Relaxed surfaces of Ba3SiO5 (I4/mcm)

Miller indices refer to the conventional cell with roughly a = 7.3 Å, c = 11.2 Å. A slab's termination, or an adsorbate's site, needn't be the most stable one. Unless it was free, the lattice is the bulk crystal's, which may come from another functional.

A (101) slab (24 Ba, 40 O and 8 Si atoms), relaxed in r2SCAN with the first 30 atoms held:
72
Lattice="7.6429 0 0 -0.6726 12.826 0 0 0 28.0539" pbc="T T F"
Ba 4.628 4.276 12.082
Ba 0.471 10.689 12.082
O 1.949 4.151 12.251
O 5.434 10.564 12.251
Ba 6.237 0.764 12.495
Si 0.336 3.971 12.495
Ba 2.079 7.177 12.495
Si 3.821 10.384 12.495
O 7.253 5.422 12.74
O 3.096 11.835 12.74
Ba 2.415 1.325 12.909
Ba 5.9 7.738 12.909
O 0.176 3.002 13.809
O 3.661 9.415 13.809
O 4.158 6.048 14.027
O 0 12.461 14.027
O 4.655 2.68 14.245
O 0.497 9.093 14.245
Ba 2.415 4.357 15.145
Ba 5.9 10.77 15.145
O 5.22 0.26 15.314
O 1.062 6.673 15.314
Si 4.494 1.711 15.559
Ba 6.237 4.918 15.559
Si 0.336 8.124 15.559
Ba 2.079 11.331 15.559
O 2.882 1.531 15.803
O 6.367 7.944 15.803
Ba 0.202 1.406 15.972
Ba 3.687 7.819 15.972
O 3.559 10.609 8.274
O 0.683 1.291 8.612
O 4.433 7.442 8.575
Ba 2.04 8.925 8.72
Ba 5.918 2.467 9.02
O 4.535 4.763 9.222
O 0.23 11.375 9.235
Ba 5.556 9.833 9.398
O 2.211 6.125 9.51
Si 3.866 6.254 9.511
Si 0.311 0.035 9.592
Ba 2.109 3.244 9.65
Ba 7.123 6.168 9.812
Ba 2.87 12.338 9.76
O 5.645 12.824 9.812
O 4.046 2 10.673
O -0.07 8.217 10.826
O 4.379 6.619 11.047
O 0.991 0.396 11.06
O 7.278 3.366 11.122
O 3.066 9.715 11.198
O 5.195 2.316 16.931
O 1.091 8.793 16.856
O 3.839 5.286 16.994
O -0.221 11.889 17.007
O 4.228 10.291 17.228
O 0.784 3.682 17.381
O 6.156 5.684 18.242
Ba 4.678 12.34 18.242
Ba 1.288 6.17 18.294
Ba 2.721 2.438 18.404
Si 4.52 5.647 18.462
Si 0.291 12.255 18.543
O 1.947 12.383 18.543
Ba 6.245 8.675 18.656
O 0.295 0.919 18.832
O 3.927 7.133 18.819
Ba 6.555 3.215 19.034
Ba 2.117 9.583 19.334
O 4.147 4.391 19.442
O -0.275 11.066 19.479
O 0.599 7.899 19.78
